Relaxed crystal structures

BaMo2TeO9 (P21), relaxed in r2SCAN:
{"group": "P2_1", "cell": {"a": 5.563, "b": 7.481, "c": 8.856, "beta": 90.69}, "sites": [["Ba", "2a", 0.2226, 0, 0.4333], ["Mo", "2a", 0.2757, 0.5275, 0.2716], ["Mo", "2a", 0.2887, 0.7065, 0.8255], ["Te", "2a", 0.1166, 0.2684, 0.9225], ["O", "2a", 0.0036, 0.1495, 0.6951], ["O", "2a", 0.0382, 0.4866, 0.8318], ["O", "2a", 0.0478, 0.3492, 0.1285], ["O", "2a", 0.2099, 0.6871, 0.0581], ["O", "2a", 0.2113, 0.7234, 0.6342], ["O", "2a", 0.2727, 0.3726, 0.418], ["O", "2a", 0.4718, 0.9082, 0.8565], ["O", "2a", 0.4853, 0.0488, 0.1703], ["O", "2a", 0.4818, 0.6849, 0.3366]]}

RaMo2TeO9 (P21), relaxed in r2SCAN:
{"group": "P2_1", "cell": {"a": 5.565, "b": 7.544, "c": 9.001, "beta": 90.84}, "sites": [["Ra", "2a", 0.2277, 0, 0.4333], ["Mo", "2a", 0.2736, 0.529, 0.2683], ["Mo", "2a", 0.2919, 0.7061, 0.8292], ["Te", "2a", 0.1156, 0.2714, 0.9261], ["O", "2a", 0.0031, 0.1515, 0.6996], ["O", "2a", 0.0394, 0.4879, 0.8367], ["O", "2a", 0.0452, 0.3501, 0.1287], ["O", "2a", 0.21, 0.6888, 0.0577], ["O", "2a", 0.22, 0.7168, 0.6395], ["O", "2a", 0.2702, 0.3783, 0.4149], ["O", "2a", 0.4749, 0.9067, 0.8564], ["O", "2a", 0.4835, 0.0495, 0.1609], ["O", "2a", 0.482, 0.6844, 0.331]]}

SrMo2TeO9 (P21), relaxed in r2SCAN:
{"group": "P2_1", "cell": {"a": 5.679, "b": 7.381, "c": 8.543, "beta": 89.9}, "sites": [["Sr", "2a", 0.1714, 0, 0.4392], ["Mo", "2a", 0.2833, 0.5078, 0.2765], ["Mo", "2a", 0.3077, 0.6869, 0.819], ["Te", "2a", 0.0944, 0.2539, 0.9197], ["O", "2a", -0.0297, 0.158, 0.6831], ["O", "2a", 0.0474, 0.4822, 0.8242], ["O", "2a", 0.0194, 0.3477, 0.1261], ["O", "2a", 0.2285, 0.6739, 0.0611], ["O", "2a", 0.231, 0.74, 0.6278], ["O", "2a", 0.2315, 0.3441, 0.4186], ["O", "2a", 0.5038, 0.8783, 0.8711], ["O", "2a", 0.4802, 0.0217, 0.2056], ["O", "2a", 0.5145, 0.6292, 0.3549]]}

BaMo2O6(SeO3) (P21), relaxed in r2SCAN:
{"group": "P2_1", "cell": {"a": 5.609, "b": 7.433, "c": 8.904, "beta": 91.33}, "sites": [["Ba", "2a", 0.2226, 0, 0.4333], ["Mo", "2a", 0.2691, 0.5392, 0.2773], ["Mo", "2a", 0.3019, 0.7168, 0.832], ["Se", "2a", 0.0858, 0.2989, 0.9382], ["O", "2a", -0.0025, 0.153, 0.6782], ["O", "2a", 0.0348, 0.4924, 0.8443], ["O", "2a", 0.0423, 0.3631, 0.124], ["O", "2a", 0.2051, 0.7082, 0.0637], ["O", "2a", 0.2078, 0.7282, 0.6443], ["O", "2a", 0.2823, 0.3691, 0.4118], ["O", "2a", 0.4777, 0.917, 0.8593], ["O", "2a", 0.4813, 0.0545, 0.1663], ["O", "2a", 0.4808, 0.6918, 0.3427]]}

BaW2O6(SeO3) (P21), relaxed in r2SCAN:
{"group": "P2_1", "cell": {"a": 5.571, "b": 7.368, "c": 8.987, "beta": 90.59}, "sites": [["Ba", "2a", 0.2197, 0, 0.4383], ["W", "2a", 0.2717, 0.5366, 0.2722], ["W", "2a", 0.2987, 0.7098, 0.8315], ["Se", "2a", 0.0856, 0.2923, 0.9335], ["O", "2a", 0.003, 0.1574, 0.6902], ["O", "2a", 0.0375, 0.4926, 0.8461], ["O", "2a", 0.0377, 0.3583, 0.1199], ["O", "2a", 0.2099, 0.7042, 0.0627], ["O", "2a", 0.2146, 0.7252, 0.643], ["O", "2a", 0.2645, 0.3692, 0.4112], ["O", "2a", 0.4817, 0.9147, 0.8593], ["O", "2a", 0.4758, 0.048, 0.1685], ["O", "2a", 0.48, 0.6906, 0.3461]]}
